Relaxed surfaces of IrB3 (P63/mmc)

Miller indices refer to the conventional cell with roughly a = 2.9 Å, c = 9.3 Å. A slab's termination, or an adsorbate's site, needn't be the most stable one. Unless it was free, the lattice is the bulk crystal's, which may come from another functional.

A (10-10) slab (30 B and 10 Ir atoms), relaxed in r2SCAN:
40
Lattice="2.93 0 0 0 9.1794 0 0 0 26.1615" pbc="T T F"
B 0 6.042 7.08
B 0 7.727 7.08
B 1.465 6.885 7.31
Ir 1.465 4.771 8.017
Ir 1.465 8.998 8.017
B 1.465 2.295 8.229
B 0 1.471 8.716
B 0 3.119 8.716
B 1.465 6.044 9.72
B 1.465 7.725 9.72
Ir 0 0.008 10.549
Ir 0 4.581 10.549
B 0 6.885 10.462
B 0 2.295 10.582
B 1.465 1.504 11.396
B 1.465 3.086 11.396
B 0 6.087 12.212
B 0 7.683 12.212
Ir 1.465 0 13.081
B 1.465 2.295 13.108
Ir 1.465 4.59 13.081
B 1.465 6.885 13.053
B 0 1.497 13.949
B 0 3.093 13.949
B 1.465 6.093 14.765
B 1.465 7.676 14.765
Ir 0 4.598 15.612
B 0 6.885 15.58
Ir 0 9.171 15.612
B 0 2.295 15.7
B 1.465 1.454 16.441
B 1.465 3.135 16.441
B 0 6.06 17.446
B 0 7.709 17.446
B 1.465 6.885 17.932
Ir 1.465 0.181 18.144
Ir 1.465 4.408 18.144
B 1.465 2.295 18.851
B 0 1.452 19.082
B 0 3.138 19.082

A (10-12) slab (30 B and 10 Ir atoms), relaxed in r2SCAN:
40
Lattice="2.93 0 0 0 10.4888 0 0 0 25.4234" pbc="T T F"
B 0 1.884 7.508
B 1.465 0.924 7.582
B 1.465 5.711 8.136
B 1.465 2.476 8.184
Ir 0 4.149 8.423
Ir 1.465 9.446 8.451
B 1.465 7.309 8.597
B 0 6.356 8.73
B 1.465 0.955 9.443
B 0 10.222 9.711
Ir 0 7.93 10.385
B 0 1.115 10.535
B 0 4.492 10.522
Ir 1.465 2.853 10.59
B 0 5.971 11.26
B 1.465 4.879 11.573
B 0 10.012 11.581
B 1.465 8.897 11.893
Ir 0 1.561 12.712
B 1.465 3.32 12.744
Ir 1.465 6.806 12.712
B 1.465 10.292 12.679
B 1.465 4.714 13.531
B 0 3.599 13.842
B 1.465 8.732 13.85
B 0 7.641 14.163
Ir 1.465 0.269 14.833
B 0 2.007 14.888
B 0 9.119 14.902
Ir 0 5.681 15.038
B 0 3.389 15.712
B 1.465 2.167 15.981
B 0 7.256 16.693
B 1.465 6.302 16.826
Ir 1.465 4.165 16.972
Ir 0 9.462 17.001
B 1.465 0.647 17.239
B 1.465 7.9 17.288
B 1.465 2.199 17.842
B 0 1.239 17.915

A (10-11) slab (60 B and 20 Ir atoms), relaxed in r2SCAN:
80
Lattice="2.93 0 0 0 19.0472 0 0 0 26.5487" pbc="T T F"
Ir 0 0.14 7.391
B 1.465 1.51 7.7
B 0 2.382 7.88
B 0 15.551 7.907
B 0 17.208 8.032
B 1.465 6.112 8.065
B 1.465 11.729 8.094
B 0 10.805 8.348
B 1.465 7.703 8.414
B 1.465 16.306 8.373
Ir 0 4.605 8.484
Ir 1.465 14.081 8.501
B 1.465 2.859 8.721
B 0 12.411 8.694
B 0 6.749 8.986
Ir 0 8.936 9.372
Ir 1.465 18.268 9.579
B 1.465 1.601 10.242
B 0 11.044 10.247
B 0 5.425 10.473
B 1.465 14.893 10.468
B 0 0.562 10.688
B 0 6.995 10.846
B 1.465 10.023 10.802
B 1.465 16.517 10.815
Ir 1.465 3.777 10.869
Ir 0 13.279 10.902
B 0 2.067 11.226
B 1.465 11.561 11.241
B 0 15.533 11.373
B 1.465 6.018 11.472
Ir 0 17.728 11.966
Ir 1.465 8.191 12.101
B 0 0.87 12.627
B 1.465 10.372 12.677
B 1.465 4.747 12.87
B 0 14.272 12.852
B 0 15.816 13.248
B 1.465 18.923 13.222
Ir 0 3.072 13.274
B 1.465 6.268 13.327
B 0 9.374 13.3
Ir 1.465 12.595 13.274
B 1.465 1.396 13.679
B 0 10.919 13.697
B 0 5.274 13.921
B 1.465 14.819 13.871
Ir 1.465 16.999 14.448
Ir 0 7.463 14.582
B 1.465 0.125 15.077
B 0 9.658 15.176
B 0 4.077 15.323
B 1.465 13.63 15.308
Ir 0 11.911 15.647
Ir 1.465 2.366 15.68
B 1.465 8.673 15.734
B 1.465 15.168 15.747
B 0 18.195 15.703
B 0 5.581 15.86
B 0 0.718 16.076
B 1.465 10.298 16.08
B 1.465 4.542 16.307
B 0 14.147 16.301
Ir 1.465 6.923 16.97
Ir 0 16.254 17.176
B 0 18.442 17.563
B 1.465 3.284 17.828
B 0 12.779 17.855
Ir 1.465 11.109 18.048
Ir 0 1.538 18.065
B 1.465 17.488 18.135
B 1.465 8.884 18.175
B 0 14.385 18.2
B 1.465 0.031 18.484
B 0 7.983 18.516
B 1.465 13.462 18.454
B 0 9.639 18.642
B 0 3.761 18.669
B 1.465 4.633 18.849
Ir 0 6.003 19.158

A (20-21) slab (54 B and 18 Ir atoms), relaxed in r2SCAN with the first 29 atoms held:
72
Lattice="2.93 0 0 1.465 18.5332 0 0 0 25.6388" pbc="T T F"
B 1.465 0.677 10.721
B 1.465 2.248 10.938
Ir 2.93 8.398 10.934
B 1.465 14.548 10.93
B 1.465 16.119 11.148
B 2.93 10.671 11.248
Ir 2.93 12.945 11.563
B 2.93 15.218 11.877
B 1.465 9.77 11.978
B 2.93 5.108 12.187
B 1.465 11.341 12.195
Ir 2.93 17.491 12.191
B 2.93 6.679 12.404
B 1.465 1.231 12.505
Ir 1.465 3.504 12.819
B 1.465 5.777 13.134
B 2.93 0.33 13.234
Ir 1.465 8.051 13.448
B 2.93 14.2 13.444
B 2.93 1.901 13.452
B 2.93 15.772 13.661
B 1.465 10.324 13.762
Ir 1.465 12.597 14.076
B 1.465 14.87 14.39
B 2.93 9.422 14.491
B 1.465 4.76 14.701
B 2.93 10.994 14.708
Ir 1.465 17.144 14.705
B 1.465 6.332 14.918
B 2.933 5.813 7.032
B 1.468 6.622 7.347
B 2.932 7.489 7.256
Ir 2.93 18.311 7.486
B 2.931 1.203 7.605
B 1.466 2.07 7.631
Ir 1.469 4.477 7.821
B 2.931 2.729 8.321
Ir 1.466 8.559 8.392
B 2.929 14.829 8.502
B 2.929 16.477 8.53
B 1.465 10.982 8.935
Ir 1.464 13.361 9.11
B 1.465 15.602 9.151
B 2.93 10.074 9.328
B 2.93 11.693 9.57
B 1.465 5.411 9.712
Ir 1.465 17.796 9.763
B 1.465 7.083 9.924
B 2.93 1.623 10.053
Ir 2.93 3.869 10.347
B 2.93 6.147 10.562
B 2.929 0.848 15.08
Ir 2.925 3.121 15.278
B 2.93 5.419 15.619
B 2.928 18.46 15.719
B 1.463 1.587 15.912
B 1.465 13.834 16.065
Ir 2.93 7.635 16.163
B 2.93 9.891 16.319
B 1.464 15.455 16.318
Ir 2.931 12.131 16.56
B 2.93 14.532 16.696
B 1.466 9.024 16.941
B 1.466 10.651 17.114
Ir 2.929 16.99 17.244
B 2.928 4.268 17.335
B 2.929 5.915 17.457
Ir 1.463 2.627 17.778
B 1.463 5.034 17.835
B 1.464 0.447 18.215
B 1.464 18.101 18.352
B 2.929 1.231 18.577
